Relaxed structures: K5Ba2Sb3

The outermost plane of K on both faces of a (100) film of K5Ba2Sb3 was replaced by Na or Rb. The film has 30 atoms in its cell. They relaxed, at the in-plane lattice that an earlier step gave it.

A (100) film of K5Ba2Sb3, about 9 Å thick (on the ordered crystal's own axes), relaxed in PBEsol:
30
Lattice="25.425 0 0 0 5.8075 0 0 0 18.8076" pbc="T T F"
K 10.809 0 6.181
K 14.616 0 6.181
Ba 6.362 0 6.444
Ba 19.063 0 6.444
Sb 4.518 2.904 6.515
Sb 20.907 2.904 6.515
K 2.558 0 6.632
K 22.867 0 6.632
Sb 12.713 2.904 6.86
K 0 2.904 7.05
Sb 0 0 9.404
Sb 8.174 0 9.404
K 12.713 0 9.404
Sb 17.251 0 9.404
K 2.623 2.904 9.404
Ba 6.412 2.904 9.404
K 10.324 2.904 9.404
K 15.101 2.904 9.404
Ba 19.013 2.904 9.404
K 22.802 2.904 9.404
K 0 2.904 11.757
Sb 12.713 2.904 11.948
K 2.558 0 12.176
K 22.867 0 12.176
Sb 4.518 2.904 12.293
Sb 20.907 2.904 12.293
Ba 6.362 0 12.364
Ba 19.063 0 12.364
K 10.809 0 12.626
K 14.616 0 12.626

A (100) film of K5Ba2Sb3, about 9 Å thick (on the ordered crystal's own axes), with Na for the outermost K, relaxed in PBEsol:
30
Lattice="25.425 0 0 0 5.8075 0 0 0 19.3721" pbc="T T F"
Na 11.103 0 6.643
Na 14.322 0 6.643
Ba 6.601 0 6.702
Ba 18.824 0 6.702
Sb 4.713 2.904 6.807
Sb 20.712 2.904 6.807
K 2.725 0 6.894
K 22.7 0 6.894
Sb 12.713 2.904 7.051
K 0 2.904 7.452
Sb 0 0 9.686
Sb 8.38 0 9.686
K 12.713 0 9.686
Sb 17.045 0 9.686
K 2.786 2.904 9.686
Ba 6.583 2.904 9.686
K 10.413 2.904 9.686
K 15.012 2.904 9.686
Ba 18.842 2.904 9.686
K 22.639 2.904 9.686
K 0 2.904 11.92
Sb 12.713 2.904 12.321
K 2.725 0 12.478
K 22.7 0 12.478
Sb 4.713 2.904 12.565
Sb 20.712 2.904 12.565
Ba 6.601 0 12.67
Na 11.103 0 12.73
Na 14.322 0 12.73
Ba 18.824 0 12.67

A (100) film of K5Ba2Sb3, about 9 Å thick (on the ordered crystal's own axes), with Rb for the outermost K, relaxed in PBEsol:
30
Lattice="25.425 0 0 0 5.8075 0 0 0 19.3721" pbc="T T F"
Rb 10.692 0 6.349
Rb 14.733 0 6.349
Ba 6.258 0 6.724
Ba 19.167 0 6.724
Sb 4.414 2.904 6.792
Sb 21.011 2.904 6.792
K 2.499 0 6.986
K 22.926 0 6.986
K 0 2.904 7.165
Sb 12.713 2.904 7.195
Sb 0 0 9.686
Sb 8.053 0 9.686
K 12.713 0 9.686
Sb 17.372 0 9.686
K 2.487 2.904 9.686
Ba 6.296 2.904 9.686
K 10.257 2.904 9.686
K 15.168 2.904 9.686
Ba 19.129 2.904 9.686
K 22.938 2.904 9.686
K 0 2.904 12.207
Sb 12.713 2.904 12.178
K 2.499 0 12.387
K 22.926 0 12.387
Ba 6.258 0 12.649
Ba 19.167 0 12.649
Sb 4.414 2.904 12.58
Sb 21.011 2.904 12.58
Rb 10.692 0 13.023
Rb 14.733 0 13.023
